Relaxed surfaces of AlMn2CuO6 (C2/m)

Miller indices refer to the conventional cell with roughly a = 5.0 Å, b = 8.6 Å, c = 5.9 Å, beta = 106.6°. A slab's termination, or an adsorbate's site, needn't be the most stable one. Unless it was free, the lattice is the bulk crystal's, which may come from another functional.

A (001) slab with CO added as an adsorbate (4 Al, 1 C, 4 Cu, 8 Mn and 25 O atoms, net moment 24 μB), relaxed in r2SCAN+U with the first 13 atoms held:
42
Lattice="4.956 0 0 0 8.585 0 0 0 25.4261" pbc="T T F"
Cu 4.237 4.297 6.461
O 3.343 0.004 7.69
O 0.879 1.439 7.714
O 3.389 2.934 7.689
O 0.883 4.297 7.702
O 3.39 5.663 7.689
O 0.877 7.157 7.716
Al 0.03 0.005 8.622
Mn 2.548 1.444 8.62
Mn 2.549 7.151 8.622
Mn 0.089 2.82 8.704
Al 2.517 4.297 8.739
Mn 0.089 5.776 8.704
O 1.692 0.006 9.636
O 4.184 1.43 9.603
O 1.72 2.861 9.621
O 1.719 5.734 9.621
O 4.184 7.166 9.603
O 4.183 4.298 9.697
Cu 1.957 0.015 11.425
Cu 4.393 4.308 11.512
O 2.187 0.025 13.225
O 4.647 1.465 13.316
O 2.188 2.903 13.336
O 4.655 4.317 13.311
O 2.188 5.732 13.335
O 4.646 7.171 13.316
Al 3.855 0.026 14.207
Mn 1.331 1.499 14.222
Mn 1.329 7.136 14.221
Mn 3.817 2.874 14.323
Al 1.383 4.317 14.327
Mn 3.816 5.76 14.321
O 0.576 0.024 15.223
O 2.972 1.375 15.23
O 0.532 2.879 15.218
O 0.531 5.756 15.217
O 2.97 7.262 15.231
O 3.026 4.318 15.256
Cu 2.101 0.006 16.637
C 2.181 0.047 18.394
O 2.239 0.09 19.526

A (001) slab with H2O added as an adsorbate (4 Al, 4 Cu, 2 H, 8 Mn and 25 O atoms, net moment 24 μB), relaxed in r2SCAN+U with the first 13 atoms held:
43
Lattice="4.956 0 0 0 8.585 0 0 0 25.4261" pbc="T T F"
Cu 4.237 4.297 6.461
O 3.343 0.004 7.69
O 0.879 1.439 7.714
O 3.389 2.934 7.689
O 0.883 4.297 7.702
O 3.39 5.663 7.689
O 0.877 7.157 7.716
Al 0.03 0.005 8.622
Mn 2.548 1.444 8.62
Mn 2.549 7.151 8.622
Mn 0.089 2.82 8.704
Al 2.517 4.297 8.739
Mn 0.089 5.776 8.704
O 1.684 0.009 9.633
O 4.187 1.431 9.601
O 1.72 2.859 9.62
O 1.722 5.736 9.62
O 4.185 7.164 9.603
O 4.178 4.302 9.696
Cu 1.595 0.089 11.438
Cu 4.087 4.399 11.523
O 1.476 0.189 13.25
O 3.931 1.657 13.298
O 1.463 3.095 13.344
O 3.989 4.491 13.338
O 1.462 5.928 13.396
O 3.908 7.341 13.357
Al 3.135 0.215 14.221
Mn 0.612 1.667 14.202
Mn 3.098 3.058 14.309
Mn 0.591 7.322 14.271
Al 0.666 4.501 14.374
Mn 3.097 5.937 14.37
O 4.766 0.23 15.203
O 2.265 1.589 15.211
O 4.783 3.027 15.272
O 2.307 4.474 15.291
O 4.775 5.939 15.279
O 2.223 7.48 15.323
Cu 1.5 0.176 16.601
H 0.259 2.2 16.911
O 0.696 1.689 17.638
H 1.386 2.285 17.949

A (001) slab with H2O added as an adsorbate (4 Al, 4 Cu, 2 H, 8 Mn and 25 O atoms, net moment 24 μB), relaxed in r2SCAN+U with the first 13 atoms held:
43
Lattice="4.956 0 0 0 8.585 0 0 0 25.4261" pbc="T T F"
Cu 4.237 4.297 6.461
O 3.343 0.004 7.69
O 0.879 1.439 7.714
O 3.389 2.934 7.689
O 0.883 4.297 7.702
O 3.39 5.663 7.689
O 0.877 7.157 7.716
Al 0.03 0.005 8.622
Mn 2.548 1.444 8.62
Mn 2.549 7.151 8.622
Mn 0.089 2.82 8.704
Al 2.517 4.297 8.739
Mn 0.089 5.776 8.704
O 1.687 0.005 9.634
O 4.185 1.43 9.6
O 1.719 2.86 9.62
O 1.721 5.736 9.62
O 4.183 7.166 9.604
O 4.185 4.299 9.696
Cu 1.852 8.518 11.432
Cu 4.4 4.285 11.509
O 2.012 8.416 13.235
O 4.592 4.215 13.315
O 2.063 5.574 13.341
O 4.487 6.969 13.319
O 4.471 1.274 13.354
O 1.925 2.676 13.371
Al 3.695 8.404 14.21
Mn 1.166 1.221 14.254
Mn 3.602 2.684 14.315
Al 1.25 4.17 14.288
Mn 3.687 5.562 14.329
Mn 1.159 6.945 14.253
O 2.858 4.138 15.249
O 0.394 5.568 15.249
O 0.354 8.386 15.206
O 2.761 1.071 15.295
O 2.804 7.071 15.274
O 0.432 2.699 15.367
H 0.535 2.528 16.318
Cu 2.273 8.34 16.677
O 1.514 0.748 17.948
H 2.158 1.18 18.519

A (001) slab with H2O added as an adsorbate (4 Al, 4 Cu, 2 H, 8 Mn and 25 O atoms, net moment 24 μB), relaxed in r2SCAN+U with the first 13 atoms held:
43
Lattice="4.956 0 0 0 8.585 0 0 0 25.4261" pbc="T T F"
Cu 4.237 4.297 6.461
O 3.343 0.004 7.69
O 0.879 1.439 7.714
O 3.389 2.934 7.689
O 0.883 4.297 7.702
O 3.39 5.663 7.689
O 0.877 7.157 7.716
Al 0.03 0.005 8.622
Mn 2.548 1.444 8.62
Mn 2.549 7.151 8.622
Mn 0.089 2.82 8.704
Al 2.517 4.297 8.739
Mn 0.089 5.776 8.704
O 1.69 0.004 9.634
O 4.184 1.43 9.602
O 1.72 2.86 9.62
O 1.719 5.734 9.621
O 4.184 7.166 9.603
O 4.184 4.299 9.699
Cu 1.918 8.576 11.426
Cu 4.397 4.308 11.515
O 2.116 8.578 13.231
O 4.578 1.457 13.28
O 2.113 2.893 13.326
O 4.62 4.3 13.318
O 4.562 7.139 13.337
O 2.114 5.73 13.379
Al 3.782 0.016 14.186
Mn 1.257 1.468 14.197
Mn 3.744 2.854 14.297
Al 1.313 4.3 14.337
Mn 1.239 7.122 14.257
Mn 3.745 5.738 14.359
O 0.452 0.029 15.188
O 2.912 1.384 15.199
O 0.475 2.834 15.252
O 2.952 4.274 15.275
O 0.466 5.734 15.26
O 2.879 7.282 15.3
Cu 2.189 8.532 16.594
H 0.931 1.955 16.916
O 1.366 1.437 17.635
H 2.041 2.036 17.973

A (001) slab (4 Al, 4 Cu, 8 Mn and 24 O atoms, net moment 24 μB), relaxed in r2SCAN+U with the first 13 atoms held:
40
Lattice="4.956 0 0 0 8.585 0 0 0 25.4261" pbc="T T F"
Cu 4.237 4.297 6.461
O 3.343 0.004 7.69
O 0.879 1.439 7.714
O 3.389 2.934 7.689
O 0.883 4.297 7.702
O 3.39 5.663 7.689
O 0.877 7.157 7.716
Al 0.03 0.005 8.622
Mn 2.548 1.444 8.62
Mn 2.549 7.151 8.622
Mn 0.089 2.82 8.704
Al 2.517 4.297 8.739
Mn 0.089 5.776 8.704
O 1.692 0.005 9.639
O 4.184 1.43 9.602
O 1.72 2.861 9.62
O 1.719 5.734 9.621
O 4.184 7.166 9.603
O 4.183 4.298 9.693
Cu 1.934 0.005 11.434
Cu 4.39 4.298 11.504
O 2.138 0.006 13.245
O 4.599 1.443 13.318
O 2.136 2.874 13.337
O 4.628 4.298 13.3
O 2.135 5.722 13.337
O 4.601 7.154 13.317
Al 3.805 0.006 14.201
Mn 1.274 1.484 14.233
Mn 1.274 7.113 14.233
Mn 3.771 2.86 14.319
Al 1.334 4.298 14.32
Mn 3.771 5.736 14.317
O 0.481 0.006 15.235
O 0.487 2.864 15.225
O 0.486 5.733 15.225
O 2.93 7.226 15.249
O 2.929 1.369 15.25
O 2.977 4.298 15.25
Cu 2.085 0.003 16.478
